Relaxed surfaces of La2ThSc3Sb2Bi4 (C2/m)

Miller indices refer to the conventional cell with roughly a = 7.7 Å, b = 13.3 Å, c = 7.7 Å, beta = 109.6°. A slab's termination, or an adsorbate's site, needn't be the most stable one. Unless it was free, the lattice is the bulk crystal's, which may come from another functional.

A (10-1) slab (16 Bi, 8 La, 8 Sb, 12 Sc and 4 Th atoms), relaxed in r2SCAN:
48
Lattice="8.8316 0 0 0 13.3677 0 0 0 25.2885" pbc="T T F"
Bi 6.462 4.483 7.664
Bi 6.462 8.885 7.664
Sb 6.425 0 7.835
Sb 2.376 0 7.934
Bi 2.35 4.481 7.874
Bi 2.35 8.887 7.874
La 0.009 2.196 7.981
La 0.009 11.171 7.981
Sc 4.398 2.18 8.139
Th 0.002 6.684 8.122
Sc 4.398 11.187 8.139
Sc 4.408 6.684 8.211
Sc 2.172 0 11.015
Th 6.593 0 11.044
Bi 4.226 2.221 11.036
Sc 2.175 4.495 11.028
La 6.583 4.487 11.02
Sc 2.175 8.873 11.028
La 6.583 8.881 11.02
Bi 4.226 11.147 11.036
Sb 4.207 6.684 11.079
Bi 0.114 2.219 11.199
Sb 0.133 6.684 11.202
Bi 0.114 11.148 11.199
Sb 1.96 0 14.087
Bi 1.979 4.464 14.089
Bi 1.979 8.903 14.089
Sb 6.718 0 14.21
Th 4.332 6.684 14.245
La 4.342 2.197 14.268
Sc 8.75 2.189 14.26
Bi 6.699 4.463 14.253
Sc 8.753 6.684 14.273
Bi 6.699 8.905 14.253
La 4.342 11.171 14.268
Sc 8.75 11.178 14.26
Sc 6.517 0 17.078
Sc 6.527 4.504 17.15
Sc 6.527 8.864 17.15
Th 2.091 0 17.166
La 2.084 4.487 17.308
La 2.084 8.88 17.308
Bi 8.575 2.203 17.415
Sb 8.549 6.684 17.354
Bi 8.575 11.165 17.415
Sb 4.5 6.684 17.454
Bi 4.463 2.201 17.624
Bi 4.463 11.167 17.624

A (131) slab (16 Bi, 8 La, 8 Sb, 12 Sc and 4 Th atoms), relaxed in r2SCAN:
48
Lattice="9.8927 0 0 3.8698 11.925 0 0 0 25.2807" pbc="T T F"
Bi 6.28 4.373 7.666
Bi 4.222 8.361 7.721
Sb 8.271 0.484 7.756
Bi 2.585 2.586 7.874
Sb 10.489 6.485 7.929
Bi 8.497 10.528 7.858
La 7.422 7.458 7.969
La 5.354 11.449 8.009
Th 9.381 3.488 8.092
Sc 11.302 9.455 8.123
Sc 5.471 1.477 8.156
Sc 3.394 5.475 8.189
La 8.418 0.475 11.024
Sc 2.443 2.472 11.026
La 6.346 4.476 11.043
Sb 3.265 5.421 11.042
Sc 10.359 6.446 10.974
Th 4.376 8.439 11.01
Bi 11.155 9.346 11.02
Bi 5.264 1.401 11.065
Sc 8.28 10.438 11.064
Bi 9.504 3.552 11.223
Bi 7.48 7.53 11.191
Sb 5.477 11.454 11.186
Bi 2.269 2.374 14.09
Bi 10.137 6.352 14.058
Sb 8.142 10.375 14.095
Sb 6.484 4.483 14.239
La 3.403 5.428 14.238
Bi 4.485 8.503 14.216
Sc 5.339 11.391 14.217
Bi 8.487 0.558 14.261
Th 5.373 1.465 14.271
Sc 9.283 3.458 14.306
Sc 7.306 7.432 14.255
La 11.224 9.429 14.257
Sc 6.355 4.429 17.091
Sc 4.278 8.427 17.125
Sc 8.34 0.449 17.158
Th 10.26 6.416 17.189
La 2.327 2.446 17.312
La 8.265 10.38 17.272
Sb 9.152 3.419 17.352
Bi 7.164 7.318 17.407
Bi 5.121 11.301 17.423
Sb 11.371 9.42 17.525
Bi 5.527 1.543 17.56
Bi 3.469 5.531 17.615
